Relaxed structures: R-3m Bi2Se3(0001) on Fm-3m PbF2(111)

1 cell of Bi2Se3(0001) on 1 of PbF2(111), with [11-20] along [10-1]; the film is strained by +0.5% and +0.5% in the plane and −0.3% along its normal. The learned potential PET-MAD placed the film on the substrate, for up to three pairs of terminations. DFT then relaxed up to 6 Å on each side of the interface, with the rest of the substrate held and the rest of the film rigid, and the same atoms of each slab alone.

The interface (6 Bi, 12 F, 6 Pb and 9 Se atoms), relaxed in r2SCAN+rVV10:
33
Lattice="4.1675 0 0 -2.0838 3.6092 0 0 0 60.48" pbc="T T F"
F -0.001 0.006 6.737
Pb 2.077 1.208 7.4
F -0.001 2.412 8.327
F 2.085 1.206 9.862
Pb -0.003 2.409 10.787
F 0 0 11.657
F 0 2.406 13.359
Pb 0 0 14.209
F 2.084 1.203 15.06
F 0 0 16.762
Pb 2.084 1.203 17.612
F 0 2.406 18.463
F 2.084 1.203 20.164
Pb -0.001 2.407 21.029
F 4.166 0.001 21.947
F -0.003 2.41 23.481
Pb 4.165 0.004 24.393
F 2.081 1.207 25.022
Se -0.003 2.413 27.401
Bi 2.079 1.211 28.929
Se -0.004 0.007 30.856
Bi -0.002 2.413 32.784
Se 2.081 1.21 34.333
Se -0.002 0.007 37.078
Bi -0.002 2.413 38.627
Se 2.081 1.21 40.556
Bi -0.002 0.007 42.486
Se -0.002 2.413 44.034
Se 2.082 1.21 46.779
Bi -0.002 0.007 48.328
Se 0.003 2.416 50.239
Bi 2.088 1.216 52.168
Se 0.006 0.014 53.696

The strained slab of R-3m Bi2Se3(0001) alone (6 Bi and 9 Se atoms), relaxed in r2SCAN+rVV10:
15
Lattice="4.1675 0 0 -2.0838 3.6092 0 0 0 40.32" pbc="T T F"
Se -0.008 2.421 7.019
Bi 2.074 1.218 8.549
Se -0.006 0.013 10.48
Bi -0.008 2.419 12.389
Se 2.076 1.216 13.938
Se -0.008 0.013 16.683
Bi -0.007 2.419 18.232
Se 2.076 1.216 20.161
Bi -0.008 0.013 22.091
Se -0.008 2.419 23.639
Se 2.076 1.216 26.384
Bi -0.008 0.013 27.933
Se -0.002 2.422 29.844
Bi 2.082 1.222 31.773
Se 0.001 0.019 33.301
